Relaxed structures: Hf2IrSi2

Hydrostatic pressure was applied to Hf2IrSi2. The atoms and the lattice relaxed at each pressure.

Hf2IrSi2 (C2/m), at 2 GPa, relaxed in r2SCAN (VASP):
{"group": "C2/m", "cell": {"a": 9.989, "b": 3.951, "c": 9.354, "beta": 118.52}, "sites": [["Hf", "4i", 0.0107, 0, 0.184], ["Hf", "4i", 0.1847, 0, 0.6008], ["Ir", "4i", 0.2222, 0.5, 0.8671], ["Si", "4i", 0.0231, 0.5, 0.3822], ["Si", "4i", 0.1328, 0.5, 0.0691]]}

Hf2IrSi2 (C2/m), at 2 GPa, relaxed in PBEsol (VASP):
{"group": "C2/m", "cell": {"a": 9.951, "b": 3.938, "c": 9.303, "beta": 118.37}, "sites": [["Hf", "4i", 0.0103, 0, 0.1833], ["Hf", "4i", 0.1841, 0, 0.6012], ["Ir", "4i", 0.2215, 0.5, 0.8668], ["Si", "4i", 0.0242, 0.5, 0.3825], ["Si", "4i", 0.1331, 0.5, 0.0701]]}

Hf2IrSi2 (C2/m), at 4 GPa, relaxed in r2SCAN (VASP):
{"group": "C2/m", "cell": {"a": 9.96, "b": 3.938, "c": 9.32, "beta": 118.49}, "sites": [["Hf", "4i", 0.0109, 0, 0.1841], ["Hf", "4i", 0.1848, 0, 0.6008], ["Ir", "4i", 0.222, 0.5, 0.8669], ["Si", "4i", 0.0233, 0.5, 0.3824], ["Si", "4i", 0.1326, 0.5, 0.0692]]}

Hf2IrSi2 (C2/m), at 4 GPa, relaxed in PBEsol (VASP):
{"group": "C2/m", "cell": {"a": 9.922, "b": 3.925, "c": 9.269, "beta": 118.35}, "sites": [["Hf", "4i", 0.0105, 0, 0.1835], ["Hf", "4i", 0.1843, 0, 0.6011], ["Ir", "4i", 0.2214, 0.5, 0.8667], ["Si", "4i", 0.0244, 0.5, 0.3827], ["Si", "4i", 0.1329, 0.5, 0.0702]]}

Hf2IrSi2 (C2/m), at 6 GPa, relaxed in r2SCAN (VASP):
{"group": "C2/m", "cell": {"a": 9.933, "b": 3.925, "c": 9.289, "beta": 118.46}, "sites": [["Hf", "4i", 0.011, 0, 0.1842], ["Hf", "4i", 0.1849, 0, 0.6007], ["Ir", "4i", 0.2219, 0.5, 0.8669], ["Si", "4i", 0.0234, 0.5, 0.3826], ["Si", "4i", 0.1325, 0.5, 0.0694]]}

Hf2IrSi2 (C2/m), at 6 GPa, relaxed in PBEsol (VASP):
{"group": "C2/m", "cell": {"a": 9.894, "b": 3.912, "c": 9.236, "beta": 118.32}, "sites": [["Hf", "4i", 0.0105, 0, 0.1836], ["Hf", "4i", 0.1844, 0, 0.601], ["Ir", "4i", 0.2212, 0.5, 0.8666], ["Si", "4i", 0.0245, 0.5, 0.3829], ["Si", "4i", 0.1327, 0.5, 0.0704]]}

Hf2IrSi2 (C2/m), at 8 GPa, relaxed in r2SCAN (VASP):
{"group": "C2/m", "cell": {"a": 9.906, "b": 3.913, "c": 9.258, "beta": 118.44}, "sites": [["Hf", "4i", 0.011, 0, 0.1843], ["Hf", "4i", 0.185, 0, 0.6007], ["Ir", "4i", 0.2218, 0.5, 0.8668], ["Si", "4i", 0.0236, 0.5, 0.3829], ["Si", "4i", 0.1323, 0.5, 0.0696]]}

Hf2IrSi2 (C2/m), at 8 GPa, relaxed in PBEsol (VASP):
{"group": "C2/m", "cell": {"a": 9.867, "b": 3.899, "c": 9.205, "beta": 118.29}, "sites": [["Hf", "4i", 0.0106, 0, 0.1837], ["Hf", "4i", 0.1845, 0, 0.601], ["Ir", "4i", 0.2211, 0.5, 0.8665], ["Si", "4i", 0.0247, 0.5, 0.3832], ["Si", "4i", 0.1326, 0.5, 0.0705]]}
